Relaxed structures: β-Al1.5Ga0.5O3/β-Al1.5In0.25Ga0.25O3 on β-AlGaO3(−201)

Each layer is strained to the substrate's lattice, and an alloy is one ordered cell. In a superlattice, the layers' middles were held while the interfaces relaxed.

Bulk beta-Al1.5In0.25Ga0.25O3, strained in its (-201) plane (Al1.5In0.25Ga0.25O3), relaxed in r2SCAN:
{"group": "Pm", "cell": {"a": 5.744, "b": 2.974, "c": 12.013, "beta": 103.35}, "sites": [["Al", "1a", 0.2975, 0, 0.0824], ["Al", "1a", 0.3418, 0, 0.6677], ["Al", "1a", 0.7066, 0, 0.9053], ["Al", "1b", 0.1614, 0.5, 0.8443], ["Al", "1b", 0.799, 0.5, 0.6087], ["Al", "1b", 0.8467, 0.5, 0.1442], ["Ga", "1b", 0.2008, 0.5, 0.4185], ["In", "1a", 0.6614, 0, 0.3433], ["O", "1a", 0.0481, 0, 0.1454], ["O", "1a", 0.2356, 0, 0.5087], ["O", "1a", 0.3943, 0, 0.8295], ["O", "1a", 0.6098, 0, 0.1554], ["O", "1a", 0.766, 0, 0.5269], ["O", "1a", 0.9517, 0, 0.8385], ["O", "1b", 0.111, 0.5, 0.6815], ["O", "1b", 0.2632, 0.5, 0.0011], ["O", "1b", 0.4096, 0.5, 0.3285], ["O", "1b", 0.5476, 0.5, 0.6696], ["O", "1b", 0.7396, 0.5, 0.9853], ["O", "1b", 0.9082, 0.5, 0.3151]]}

A superlattice of the two layers (36 Al, 9 Ga, 3 In and 72 O atoms), relaxed in r2SCAN:
120
Lattice="14.4621 0 0 0 2.974 0 5.8148 0 27.5564" pbc="T T T"
O 12.858 0 0.915
O 5.595 1.487 0.932
O 10.487 1.487 0.912
O 3.239 0 0.985
O 8.138 0 1.151
O 0.809 1.487 1.207
Al 14.449 0 1.703
Ga 7.241 1.487 1.725
Al 3.366 0 2.786
Ga 10.603 1.487 2.778
O 2.559 1.487 3.315
O 9.703 0 3.384
O 14.607 0 3.513
O 4.944 0 3.6
O 7.314 1.487 3.596
O 12.269 1.487 3.555
Al 12.949 0 4.493
Al 1.119 1.487 4.525
Al 5.628 1.487 4.546
Al 8.259 0 4.576
O 1.802 0 5.474
O 8.93 1.487 5.525
O 13.897 1.487 5.489
O 6.6 0 5.565
O 11.51 0 5.698
O 4.193 1.487 5.761
Al 3.38 0 6.269
Ga 10.6 1.487 6.275
Al 6.749 0 7.361
Ga 13.991 1.487 7.355
O 13.081 0 7.932
O 5.936 1.487 7.869
O 3.529 0 8.065
O 10.694 1.487 8.141
O 15.661 1.487 8.105
O 8.327 0 8.156
Al 4.494 1.487 9.04
Al 11.615 0 9.099
Al 16.332 0 9.054
Al 9.01 1.487 9.105
O 5.163 0 10.038
O 2.831 1.487 9.988
O 12.276 1.487 10.045
O 9.962 0 10.106
O 14.898 0 10.264
O 7.556 1.487 10.304
Al 6.754 0 10.834
Ga 13.941 1.487 10.759
Ga 3.128 1.487 11.815
Al 10.086 0 11.903
O 16.712 0 12.389
O 9.29 1.487 12.412
O 6.964 0 12.63
O 13.875 1.487 12.607
O 4.721 1.487 12.684
O 11.608 0 12.757
In 15.03 0 13.634
Al 7.905 1.487 13.631
Al 5.353 0 13.655
Al 12.257 1.487 13.71
O 8.542 0 14.615
O 6.272 1.487 14.634
O 3.906 0 14.839
O 13.162 0 14.755
O 10.859 1.487 14.924
O 15.747 1.487 14.865
Ga 17.458 1.487 15.397
Al 10.094 0 15.456
Al 6.487 1.487 16.419
Al 13.428 0 16.539
O 5.691 0 16.933
O 12.637 1.487 17.057
O 10.299 0 17.245
O 17.317 1.487 17.236
O 8.019 1.487 17.272
O 14.969 0 17.384
In 3.999 0 18.25
Al 8.682 0 18.247
Al 11.241 1.487 18.245
Al 15.635 1.487 18.328
O 11.886 0 19.246
O 9.607 1.487 19.235
O 16.553 0 19.362
O 7.272 0 19.459
O 4.686 1.487 19.488
O 14.23 1.487 19.549
Ga 6.39 1.487 20.04
Al 13.455 0 20.073
Al 9.856 1.487 21.022
Al 16.801 0 21.151
O 9.061 0 21.555
O 16.016 1.487 21.687
O 13.672 0 21.875
O 6.234 1.487 21.878
O 11.381 1.487 21.906
O 18.342 0 22.016
In 7.399 0 22.914
Al 12.057 0 22.87
Al 14.625 1.487 22.913
Al 19.01 1.487 22.957
O 15.283 0 23.867
O 12.969 1.487 23.924
O 5.489 0 24.006
O 10.639 0 24.076
O 8.1 1.487 24.158
O 17.624 1.487 24.193
Al 16.839 0 24.698
Ga 9.81 1.487 24.734
Al 13.044 1.487 25.743
Al 5.758 0 25.793
O 12.212 0 26.291
O 19.42 1.487 26.326
O 17 0 26.5
O 14.632 1.487 26.527
O 7.349 0 26.612
O 9.805 1.487 26.59
Al 10.742 0 27.544
Al 15.346 0 27.469
Al 8.058 1.487 27.534
Al 17.982 1.487 27.514
